Relaxed point defects in AlP (Pbca)

Each is one defect in a periodic cell, named by the atoms that it adds and removes. Nearby atoms may have rearranged, and its site needn't be the most stable one. Unless it was free, the lattice is the bulk crystal's, which may come from another functional.

Mg in place of one Al atom (Al31MgP32, charge +1), loosely relaxed in r2SCAN:
64
Lattice="7.7379 6.7577 -6.579 7.7379 -6.7577 -6.579 -7.7379 6.7577 -6.579" pbc="T T T"
P 6.555 6.095 -17.829
Al 6.877 6.146 -15.521
Al 4.902 2.779 -15.285
P 2.875 4.028 -15.218
P 2.885 10.684 -15.121
P 10.645 3.86 -14.877
P 6.75 4.015 -14.463
P 5.069 7.356 -14.459
Al 2.945 6.201 -14.3
Al 8.73 2.734 -14.17
Mg 0.749 0.47 -12.311
Al 12.506 0.563 -12.058
Al -1.018 4.014 -12.081
Al 6.704 4.013 -12.077
Al 4.869 7.443 -12.059
Al -1.091 10.687 -12.044
P 10.45 -0.615 -11.902
P 1.019 2.903 -11.88
P 2.848 6.222 -11.911
Al 4.682 0.596 -11.821
P 8.697 2.769 -11.803
P 1.031 9.621 -11.795
P 4.898 2.819 -11.166
P 6.615 -0.609 -11.128
P -1.029 6.161 -11.096
P 6.655 6.174 -11.134
Al 2.858 4.036 -11.014
Al 1.019 7.4 -10.974
Al 8.664 0.594 -10.95
Al 10.578 3.853 -10.936
P 2.592 -0.286 -10.805
Al 2.757 10.831 -10.66
P 1.413 0.399 -8.892
Al 4.924 -4.023 -8.768
Al -2.782 2.756 -8.816
Al 4.891 2.782 -8.774
Al 6.664 6.106 -8.765
Al 6.749 -0.591 -8.736
Al -4.761 6.234 -8.733
Al -1.026 6.152 -8.704
P 8.81 0.621 -8.566
P 2.876 4.019 -8.626
P 1.004 7.374 -8.585
P 6.688 -2.761 -7.882
Al 1.118 2.698 -7.876
P -0.958 3.931 -7.904
P 6.716 3.942 -7.857
P 4.886 7.33 -7.87
P 4.955 0.615 -7.781
Al 2.81 6.171 -7.694
P -2.923 7.321 -7.746
Al 8.792 -3.79 -7.644
Al 8.77 2.792 -7.615
Al 3.001 -0.685 -7.525
Al -1.028 3.969 -5.509
Al 4.936 0.605 -5.419
P 1.03 2.712 -5.419
P 2.871 -0.598 -4.992
P 4.906 -4 -4.615
P -2.91 2.878 -4.571
P 4.866 2.735 -4.517
Al 0.917 0.627 -4.371
Al 2.827 3.954 -4.447
P 0.962 0.657 -1.895

Mg in place of one Al atom (Al31MgP32, charge +3), relaxed in r2SCAN:
64
Lattice="7.7379 6.7577 -6.579 7.7379 -6.7577 -6.579 -7.7379 6.7577 -6.579" pbc="T T T"
P 6.545 6.095 -17.81
Al 6.866 6.173 -15.503
Al 4.924 2.789 -15.276
P 2.898 4.047 -15.228
P 2.884 10.7 -15.107
P 10.664 3.949 -14.921
P 6.762 4.035 -14.474
P 5.057 7.36 -14.449
Al 2.934 6.222 -14.311
Al 8.752 2.771 -14.21
Mg 0.674 0.327 -12.479
Al 12.475 0.533 -12.062
Al 6.729 4.011 -12.098
Al 4.862 7.427 -12.066
Al -1.047 3.941 -12.004
Al -1.121 10.675 -12.033
P 10.434 -0.644 -11.913
P 1.096 2.821 -11.923
P 2.819 6.212 -11.925
Al 4.693 0.616 -11.813
P 8.726 2.762 -11.838
P 1.015 9.614 -11.805
P 4.943 2.826 -11.153
P 6.649 6.167 -11.151
P 6.595 -0.626 -11.095
P -1.015 6.11 -11.063
Al 8.647 0.588 -10.97
Al 2.903 4.029 -11.004
Al 1.01 7.381 -10.96
Al 10.575 3.836 -10.915
P 2.52 -0.157 -10.782
Al 2.74 10.831 -10.726
Al 4.954 -3.992 -8.762
P 1.379 0.442 -8.835
Al -2.79 2.77 -8.78
Al 4.909 2.792 -8.763
Al 6.629 6.121 -8.799
Al -4.73 6.239 -8.774
Al 6.782 -0.583 -8.703
Al -1.029 6.179 -8.668
P 8.814 0.651 -8.585
P 2.871 4.015 -8.629
P 1.006 7.396 -8.584
P -0.97 3.954 -7.885
P 4.863 7.357 -7.872
P 6.744 -2.766 -7.807
P 4.975 0.62 -7.767
Al 1.1 2.733 -7.846
P 6.702 3.982 -7.839
Al 8.848 -3.862 -7.739
Al 2.8 6.172 -7.701
P -2.936 7.34 -7.731
Al 8.764 2.818 -7.624
Al 3.002 -0.626 -7.483
Al -1.034 3.966 -5.505
Al 4.959 0.57 -5.412
P 1.023 2.709 -5.405
P 2.884 -0.613 -4.975
P 4.895 -4.05 -4.576
P -2.92 2.872 -4.565
P 4.875 2.7 -4.5
Al 2.829 3.926 -4.453
Al 0.909 0.608 -4.406
P 0.964 0.626 -1.928

Mg in place of one Al atom (Al31MgP32, charge +2, atomic moments summing to 0.5 μB), relaxed in r2SCAN:
64
Lattice="7.7379 6.7577 -6.579 7.7379 -6.7577 -6.579 -7.7379 6.7577 -6.579" pbc="T T T"
P 6.556 6.103 -17.83
Al 6.869 6.158 -15.519
Al 4.919 2.781 -15.286
P 2.891 4.031 -15.223
P 2.883 10.691 -15.118
P 10.655 3.906 -14.907
P 6.76 4.024 -14.474
P 5.064 7.359 -14.457
Al 2.943 6.209 -14.314
Al 8.744 2.751 -14.193
Mg 0.717 0.399 -12.425
Al 12.489 0.543 -12.063
Al 6.718 4.012 -12.093
Al 4.866 7.435 -12.066
Al -1.059 3.981 -12.038
Al -1.096 10.686 -12.046
P 10.441 -0.633 -11.91
P 1.059 2.897 -11.927
P 2.829 6.219 -11.926
Al 4.693 0.603 -11.819
P 8.708 2.764 -11.824
P 1.028 9.619 -11.807
P 4.922 2.82 -11.163
P 6.608 -0.624 -11.111
P -1.023 6.138 -11.082
P 6.649 6.169 -11.146
Al 8.658 0.589 -10.963
Al 2.898 4.043 -11.005
Al 1.015 7.395 -10.971
Al 10.57 3.846 -10.93
P 2.555 -0.214 -10.806
Al 2.747 10.843 -10.7
P 1.394 0.418 -8.869
Al 4.935 -4.013 -8.766
Al -2.79 2.762 -8.799
Al 4.902 2.783 -8.771
Al 6.639 6.106 -8.786
Al -4.737 6.233 -8.759
Al 6.77 -0.585 -8.718
Al -1.024 6.162 -8.687
P 8.818 0.633 -8.58
P 2.876 4.015 -8.627
P 1.007 7.384 -8.589
Al 1.11 2.714 -7.863
P -0.963 3.939 -7.9
P 6.712 3.958 -7.855
P 4.875 7.341 -7.873
P 6.72 -2.767 -7.843
P 4.967 0.615 -7.778
Al 8.815 -3.848 -7.736
Al 2.803 6.171 -7.701
P -2.925 7.329 -7.741
Al 8.766 2.801 -7.626
Al 3.003 -0.655 -7.508
Al -1.031 3.964 -5.511
Al 4.949 0.593 -5.419
P 1.027 2.709 -5.414
P 2.879 -0.603 -4.988
P 4.888 -4.031 -4.598
P -2.918 2.877 -4.569
P 4.877 2.725 -4.515
Al 2.831 3.937 -4.455
Al 0.912 0.613 -4.402
P 0.963 0.624 -1.92

Mg in place of one Al atom (Al79MgP80, charge -1), relaxed in r2SCAN:
160
Lattice="15.4758 0 0 7.7379 -6.7577 -13.158 7.7379 13.5154 -6.579" pbc="T T T"
Al 28.086 7.321 -18.606
P 18.407 6.067 -18.501
P 26.021 6.138 -18.466
P 20.392 2.728 -17.71
P 28.085 2.721 -17.728
P 14.34 6.076 -17.701
P 22.19 6.138 -17.722
Al 18.348 3.948 -17.57
Al 26.057 3.961 -17.562
Mg 16.5 7.34 -17.559
Al 24.225 7.338 -17.557
Al 14.461 -0.584 -15.336
Al 22.19 -0.588 -15.34
Al 12.624 2.791 -15.342
Al 20.36 2.791 -15.327
Al 14.451 6.171 -15.344
Al 22.175 6.179 -15.337
P 16.509 0.618 -15.171
P 24.244 0.614 -15.166
P 18.319 3.998 -15.168
P 26.05 4.001 -15.17
P 24.231 7.375 -15.168
P 16.464 7.351 -15.028
P 22.169 -2.765 -14.464
P 14.446 -2.76 -14.437
P 12.646 0.618 -14.434
P 20.374 0.614 -14.43
P 14.44 3.985 -14.438
P 22.181 3.998 -14.436
P 12.626 7.378 -14.435
P 20.357 7.374 -14.429
Al 16.494 -3.963 -14.266
Al 24.243 -3.939 -14.257
Al 10.594 -0.582 -14.26
Al 18.323 -0.587 -14.267
Al 16.499 2.801 -14.273
Al 24.233 2.798 -14.272
Al 26.057 6.182 -14.272
Al 24.229 9.552 -14.274
Al 18.293 6.172 -14.235
Al 16.493 9.529 -14.24
Al 12.635 -6.198 -12.065
Al 22.207 -2.769 -12.07
Al 14.459 3.968 -12.056
Al 12.63 7.343 -12.057
Al 14.444 -2.802 -12.044
Al 12.637 0.603 -12.047
Al 20.357 0.589 -12.043
Al 22.191 3.966 -12.049
Al 20.366 7.343 -12.044
P 16.502 -3.995 -11.877
P 8.773 -3.886 -11.912
P 10.597 -0.586 -11.871
P 18.309 -0.619 -11.879
P 16.509 2.764 -11.877
P 24.244 2.769 -11.88
P 10.576 6.141 -11.88
P 24.239 9.516 -11.886
P 18.332 6.135 -11.841
P 16.507 9.544 -11.846
P 12.631 -4.006 -11.154
P 20.383 -3.99 -11.159
P 14.445 -0.617 -11.149
P 22.174 -0.599 -11.146
P 12.645 2.774 -11.14
P 20.373 2.766 -11.145
P 14.45 6.144 -11.149
P 22.188 6.143 -11.147
P 12.64 9.517 -11.149
P 20.376 9.521 -11.142
Al 10.584 -2.774 -10.988
Al 18.333 -2.803 -10.983
Al 8.757 0.589 -10.979
Al 16.494 0.585 -10.981
Al 10.588 3.966 -10.979
Al 18.324 3.961 -10.964
Al 24.236 7.342 -10.977
Al 16.5 7.35 -10.987
Al 10.585 10.71 -10.989
Al 18.327 10.726 -10.959
Al 12.616 -3.969 -8.765
Al 20.369 -3.966 -8.77
Al 6.721 -0.592 -8.76
Al 14.454 -0.589 -8.761
Al 12.63 2.792 -8.753
Al 20.366 2.789 -8.756
Al 14.455 6.173 -8.762
Al 22.195 6.173 -8.761
Al 12.621 9.554 -8.76
Al 20.371 9.552 -8.752
P 10.568 -2.771 -8.588
P 18.312 -2.765 -8.593
P 8.774 0.612 -8.588
P 16.507 0.611 -8.592
P 10.578 3.993 -8.588
P 18.312 3.983 -8.576
P 8.768 7.377 -8.588
P 16.503 7.378 -8.593
P 10.567 10.744 -8.611
P 18.32 10.752 -8.573
P 6.708 -2.766 -7.855
P 14.439 -2.764 -7.859
P 12.638 0.612 -7.855
P 20.378 0.612 -7.858
P 6.711 3.993 -7.864
P 14.447 3.995 -7.854
P 12.637 7.374 -7.856
P 20.374 7.367 -7.861
P 14.439 10.757 -7.854
P 22.18 10.753 -7.848
Al 10.59 -0.601 -7.687
Al 18.326 -0.59 -7.692
Al 8.76 2.789 -7.692
Al 16.493 2.784 -7.682
Al 10.585 6.173 -7.689
Al 18.318 6.171 -7.7
Al 8.754 9.557 -7.678
Al 16.491 9.554 -7.686
Al 10.615 12.913 -7.682
Al 18.326 12.934 -7.687
Al 6.716 -2.793 -5.469
Al 14.453 -2.793 -5.468
Al 4.887 0.581 -5.47
Al 12.631 0.578 -5.465
Al 6.717 3.96 -5.475
Al 14.459 3.954 -5.464
Al 12.63 7.326 -5.467
Al 20.351 7.318 -5.471
Al 6.68 10.708 -5.451
Al 14.447 10.717 -5.461
P 10.58 -0.619 -5.297
P 18.314 -0.624 -5.305
P 16.502 2.745 -5.297
P 8.766 2.759 -5.304
P 10.572 6.134 -5.301
P 18.301 6.126 -5.317
P 8.759 9.521 -5.293
P 16.498 9.512 -5.298
P 6.708 -0.615 -4.571
P 14.447 -0.62 -4.554
P 4.896 2.764 -4.585
P 12.633 2.757 -4.574
P 6.706 6.133 -4.568
P 14.45 6.131 -4.57
Al 8.759 0.582 -4.402
Al 16.502 0.574 -4.378
Al 10.584 3.958 -4.402
Al 18.319 3.959 -4.409
Al 8.755 7.347 -4.403
Al 16.497 7.337 -4.398
Al 6.719 -0.578 -2.182
Al 14.471 -0.576 -2.157
Al 4.892 2.806 -2.194
Al 12.62 2.786 -2.183
P 8.773 0.62 -2.018
P 16.526 0.621 -1.998
P 2.844 4.01 -2.03
P 10.572 3.994 -2.014
P 4.912 0.636 -1.3
P 12.638 0.615 -1.269
